Relaxed structures: amorphous Ta61Ba39 oxide

A learned potential made each cell by melting and quenching, and DFT then relaxed it at 0 K.

A cell of the glass, with its volume free (Ba13O63Ta20), relaxed in r2SCAN+rVV10:
96
Lattice="11.6827 0 0 0 11.6827 0 0 0 11.6827" pbc="T T T"
O 10.407 6.431 0.014
O 5.141 7.723 0.119
O 7.597 9.303 0.125
O 10.382 11.413 0.186
O 1.266 5.214 0.322
O 10.226 3.946 0.363
Ba 7.589 0.496 0.482
Ba 6.248 5.042 0.65
O 2.427 10.018 0.743
Ba 2.701 7.406 0.772
O 7.999 6.95 1.052
Ba 3.223 2.083 1.445
O 7.842 3.068 1.459
Ta 11.36 5.652 1.46
O 1.027 0.438 1.764
O 4.085 4.477 1.945
Ta 10.755 11.501 1.933
Ta 9.47 3.373 2.194
O 0.333 7.173 2.152
O 10.164 1.61 2.331
O 5.701 0.965 2.39
Ta 1.957 10.506 2.428
O 0.097 3.879 2.46
O 9.734 5.361 2.598
O 9.159 10.909 2.745
Ba 7.924 8.639 2.943
O 0.142 10.027 2.861
O 5.417 9.853 3.107
O 3.218 0.026 3.308
O 2.716 8.889 3.358
O 4.631 6.62 3.537
Ta 3.577 4.962 3.646
O 2.673 3.153 3.787
O 1.888 5.649 3.759
Ta 5.172 11.648 3.808
O 9.033 3.41 4.077
Ta 0.814 3.67 4.228
Ta 4.36 8.741 4.433
O 7.199 5.492 4.582
O 9.438 7.19 4.736
Ba 0.371 7.753 4.693
O 0.103 2.068 4.752
Ta 9.225 5.319 4.799
Ba 9.276 0.829 4.959
O 11.217 4.931 4.995
O 6.273 8.146 4.982
O 6.77 11.448 5.02
O 4.771 1.272 5.323
O 4.159 10.286 5.415
Ta 5.744 6.351 5.457
O 4.319 4.817 5.551
O 3.943 7.512 5.828
Ba 2.264 0.732 6.022
O 1.75 3.745 6.117
O 1.062 10.056 6.061
O 9.667 10.248 6.333
Ta 6.105 0.675 6.613
O 9.115 5.057 6.616
O 7.524 1.784 6.83
Ta 3.098 4.452 7.232
O 6.328 6.349 7.164
Ba 8.427 8.003 7.162
Ta 11.297 10.41 7.193
O 11.508 0.589 7.305
Ba 11.111 3.268 7.373
O 11.303 8.231 7.538
Ba 2.737 8.53 7.845
O 2.484 5.977 7.879
O 6.069 10.927 7.88
O 4.831 1.364 8.125
O 4.738 3.992 8.159
Ba 7.283 4.127 8.171
O 2.884 11.063 8.552
O 2.34 3.265 8.698
O 11.45 10.111 9.119
Ta 4.607 11.277 9.212
O 9.434 3.374 9.327
O 9.885 6.72 9.306
O 4.662 9.276 9.351
O 0.072 4.73 9.545
Ta 11.255 8.152 9.483
Ta 4.426 2.741 9.649
O 7.244 7.929 9.715
O 1.245 7.795 10.116
Ta 9.908 4.817 10.35
O 3.803 1.078 10.437
O 6.07 2.884 10.4
Ta 1.603 4.047 10.489
O 8.128 5.516 10.536
Ba 1.114 11.647 10.596
O 10.037 8.812 10.84
Ta 6 8.959 10.771
O 3.557 4.008 10.866
O 5.677 10.949 10.863
Ta 8.633 7.523 11.108
O 1.141 2.488 11.203

A cell of the glass, with its volume free (Ba13O68Ta22), relaxed in r2SCAN+rVV10:
103
Lattice="11.8503 0 0 0 11.8503 0 0 0 11.8503" pbc="T T T"
O 10.016 5.166 0.077
O 8.404 2.666 0.178
Ta 3.892 8.933 0.239
Ta 3.916 0.91 0.294
O 3.999 10.786 0.361
O 0.253 3.779 0.628
Ta 10.133 3.386 0.827
O 2.301 8.342 0.919
O 4.876 2.272 1.036
Ba 3.631 4.673 0.971
O 0.908 11.77 0.956
O 10.888 1.594 1.084
Ta 0.968 1.922 1.212
Ta 7.202 9.016 1.284
O 8.329 10.522 1.422
O 0.004 6.786 1.49
O 5.245 8.379 1.463
Ba 7.179 1.099 1.927
O 8.246 7.648 1.873
O 2.988 0.695 2.026
O 0.058 9.519 2.019
O 2.086 3.085 2.421
O 9.684 3.499 2.587
Ta 1.21 7.849 2.61
Ta 1.083 10.992 2.829
O 0.668 1.224 3.053
O 2.54 6.619 3.089
O 2.204 9.439 3.369
O 6.681 9.819 3.395
Ba 8.443 5.496 3.564
Ba 9.748 9.424 3.703
Ta 2.562 1.657 3.78
O 6.985 3.102 3.789
O 4.143 2.553 4.243
O 0.106 7.812 4.221
Ba 4.54 8.279 4.152
O 11.646 11.001 4.151
O 2.414 11.75 4.393
O 5.902 0.598 4.554
Ba 10.438 1.927 4.596
O 6.336 6.335 4.799
O 11.502 5.017 4.854
O 8.519 11.702 4.888
Ta 6.81 10.778 4.993
Ta 5.918 2.484 5.092
Ba 2.534 4.889 5.174
O 9.475 7.206 5.196
O 1.54 2.435 5.284
Ta 11.429 6.593 5.708
O 8.933 4.026 5.906
O 5.193 4.112 5.957
O 5.428 9.993 5.994
O 8.014 9.464 6.147
Ba 1.295 10.071 6.231
O 1.27 6.667 6.443
O 4.232 6.883 6.39
Ta 5.779 5.882 6.501
O 7.073 2.088 6.615
O 11.748 0.542 6.741
Ta 8.866 7.929 6.9
O 10.715 9.106 6.869
Ta 1.053 1.924 7.077
O 11.519 3.371 7.176
O 7.223 7.019 7.303
Ta 8.257 3.384 7.427
O 10.484 6.708 7.523
Ba 9.351 11.287 7.681
O 2.569 1.058 7.797
O 2.394 3.637 7.853
O 6.83 4.541 7.902
O 9.366 1.957 8.302
O 1.138 8.578 8.452
Ba 5.786 8.99 8.511
O 6.342 11.504 8.49
O 4.771 2.479 8.583
O 4.976 5.88 8.634
O 8.974 8.472 8.748
Ta 11.196 8.493 8.776
Ba 2.451 6.39 8.85
Ta 11.103 3.618 9.004
O 9.287 4.325 8.956
O 0.777 2.208 9.195
Ta 2.769 2.464 9.293
Ta 5.471 4.281 9.434
O 10.986 10.192 9.425
Ta 5.69 0.97 9.532
O 6.994 2.499 9.57
O 0.148 5.016 9.724
O 3.783 0.803 10.086
Ta 8.747 1.96 10.247
O 3.674 3.96 10.232
O 8.725 0.194 10.426
O 4.058 8.343 10.374
Ba 8.318 6.533 10.487
O 11.211 7.409 10.518
O 10.533 2.604 10.598
O 6.237 4.861 10.967
O 7.119 8.744 11.321
O 5.886 0.525 11.353
O 1.866 5.941 11.46
O 2.329 2.04 11.591
Ta 0.052 5.966 11.631
Ba 10.608 10.703 11.837
